Relaxed crystal structures

Gd4Si2O7Se3 (I41/amd), relaxed in r2SCAN:
{"group": "I4_1/amd", "origin": 2, "cell": {"a": 11.934, "c": 14.125}, "sites": [["Gd", "16g", 0.1723, 0.4223, 0.875], ["Gd", "16h", 0, 0.0105, 0.3333], ["Si", "16h", 0, 0.1255, 0.0934], ["O", "8e", 0, 0.25, 0.1418], ["O", "16h", 0, 0.0209, 0.1695], ["O", "32i", 0.1199, 0.1094, 0.0402], ["Se", "4a", 0, 0.75, 0.125], ["Se", "4b", 0, 0.25, 0.375], ["Se", "16f", 0.3545, 0, 0]]}

Gd4SiTe3 (I4/mmm), relaxed in r2SCAN:
{"group": "I4/mmm", "cell": {"a": 6.143, "c": 12.394}, "sites": [["Gd", "4c", 0, 0.5, 0], ["Gd", "4e", 0, 0, 0.2301], ["Si", "2a", 0, 0, 0], ["Te", "2b", 0, 0, 0.5], ["Te", "4d", 0, 0.5, 0.25]]}

Gd4SiI5 (C2/m), relaxed in r2SCAN:
{"group": "C2/m", "cell": {"a": 19.18, "b": 4.241, "c": 8.816, "beta": 103.02}, "sites": [["Gd", "4i", 0.146, 0, 0.0754], ["Gd", "4i", 0.5001, 0, 0.7879], ["Si", "2a", 0, 0, 0], ["I", "2c", 0, 0, 0.5], ["I", "4i", 0.3278, 0, 0.1722], ["I", "4i", 0.3326, 0, 0.6593]]}

KGdSiS4 (P21/m), relaxed in r2SCAN:
{"group": "P2_1/m", "cell": {"a": 6.437, "b": 6.588, "c": 8.622, "beta": 107.37}, "sites": [["K", "2e", 0.2325, 0.25, 0.4359], ["Gd", "2e", 0.2711, 0.25, 0.9485], ["Si", "2e", 0.7224, 0.25, 0.8238], ["S", "2e", 0.9155, 0.25, 0.0702], ["S", "2e", 0.9172, 0.25, 0.6675], ["S", "4f", 0.4965, 0.5, 0.2149]]}

Na5Gd4Si4O16F (I-4), relaxed in r2SCAN:
{"group": "I-4", "cell": {"a": 11.689, "c": 5.439}, "sites": [["Na", "2a", 0, 0, 0], ["Na", "8g", 0.0889, 0.3943, 0.4875], ["Gd", "8g", 0.1159, 0.8169, 0.4768], ["Si", "8g", 0.1031, 0.2474, 0.9893], ["O", "8g", 0.0345, 0.2101, 0.7413], ["O", "8g", 0.0482, 0.1851, 0.2287], ["O", "8g", 0.1079, 0.386, 0.0217], ["O", "8g", 0.2032, 0.7658, 0.062], ["F", "2b", 0, 0, 0.5]]}
